Relaxed structures from a DFT study of gaseous SiBr(NMe2)3; name: bromotris(dimethylamino)silane

They can include metastable forms and fragments. An ion may have rearranged or come apart. Learned potentials proposed many of the starting structures.

The neutral form of SiBr(NMe2)3 (1 Br, 6 C, 18 H, 3 N and 1 Si atoms, singlet), relaxed in ωB97X-D3(BJ):
29
pbc="F F F"
Si -0.446 0.298 -0.125
Br -2.29 1.476 -0.713
C -2.048 -1.967 -0.168
N -1.005 -1.193 0.474
C -0.406 -1.846 1.621
H -1.663 -2.938 -0.536
H -2.465 -1.419 -1.024
H -2.877 -2.177 0.532
H -1.168 -2.077 2.389
H 0.083 -2.798 1.338
H 0.353 -1.194 2.076
C -0.337 1.73 2.211
N 0.37 1.194 1.064
C 1.779 1.526 1.026
H 0.096 1.355 3.158
H -0.296 2.835 2.232
H -1.397 1.437 2.182
H 2.254 1.062 0.151
H 2.298 1.158 1.932
H 1.938 2.62 0.973
C 0.712 -1.109 -2.218
N 0.523 0.143 -1.515
C 0.853 1.318 -2.301
H 0.083 -1.175 -3.128
H 1.765 -1.225 -2.532
H 0.459 -1.954 -1.563
H 1.915 1.299 -2.609
H 0.232 1.39 -3.214
H 0.686 2.232 -1.713

The cation of SiBr(NMe2)3 (1 Br, 6 C, 18 H, 3 N and 1 Si atoms, charge +1, doublet), relaxed in ωB97X-D3(BJ):
29
pbc="F F F"
Si -0.558 0.265 -0.529
Br -2.443 0.982 -1.356
C -2.07 -1.479 1.084
N -0.832 -1.201 0.375
C 0.295 -2.028 0.783
H -2.351 -2.533 0.921
H -2.881 -0.838 0.721
H -1.936 -1.329 2.17
H 0.499 -1.9 1.861
H 0.046 -3.088 0.612
H 1.192 -1.771 0.208
C -1.053 1.907 1.708
N -0.095 1.253 0.832
C 1.25 1.149 1.382
H -1.14 1.359 2.663
H -0.698 2.926 1.935
H -2.037 1.974 1.23
H 1.921 0.65 0.673
H 1.237 0.59 2.334
H 1.634 2.161 1.592
C 0.735 -1.049 -2.53
N 0.709 0.086 -1.606
C 1.438 1.259 -2.09
H 0.336 -0.77 -3.52
H 1.769 -1.408 -2.659
H 0.129 -1.881 -2.143
H 2.509 1.023 -2.197
H 1.055 1.594 -3.07
H 1.34 2.097 -1.385

The anion of SiBr(NMe2)3 (1 Br, 6 C, 18 H, 3 N and 1 Si atoms, charge -1, doublet), relaxed in ωB97X-D3(BJ):
29
pbc="F F F"
Si -0.525 0.396 -0.411
Br -1.635 0.247 -3.212
C -0.569 -1.675 1.444
N -1.187 -1.063 0.294
C -2.165 -1.905 -0.354
H -1.328 -1.993 2.189
H 0.11 -0.965 1.938
H 0.023 -2.58 1.179
H -1.721 -2.859 -0.714
H -2.988 -2.17 0.343
H -2.585 -1.389 -1.228
C -1.065 2.216 1.602
N -0.05 1.447 0.928
C 1.241 1.52 1.561
H -1.249 1.855 2.638
H -0.793 3.291 1.675
H -2.015 2.148 1.048
H 1.953 0.875 1.027
H 1.205 1.189 2.624
H 1.644 2.557 1.567
C 1.237 -1.293 -1.721
N 1.051 -0.009 -1.076
C 1.743 1.053 -1.78
H 0.879 -1.291 -2.769
H 2.311 -1.572 -1.715
H 0.68 -2.071 -1.18
H 2.839 0.881 -1.773
H 1.41 1.137 -2.834
H 1.55 2.022 -1.291
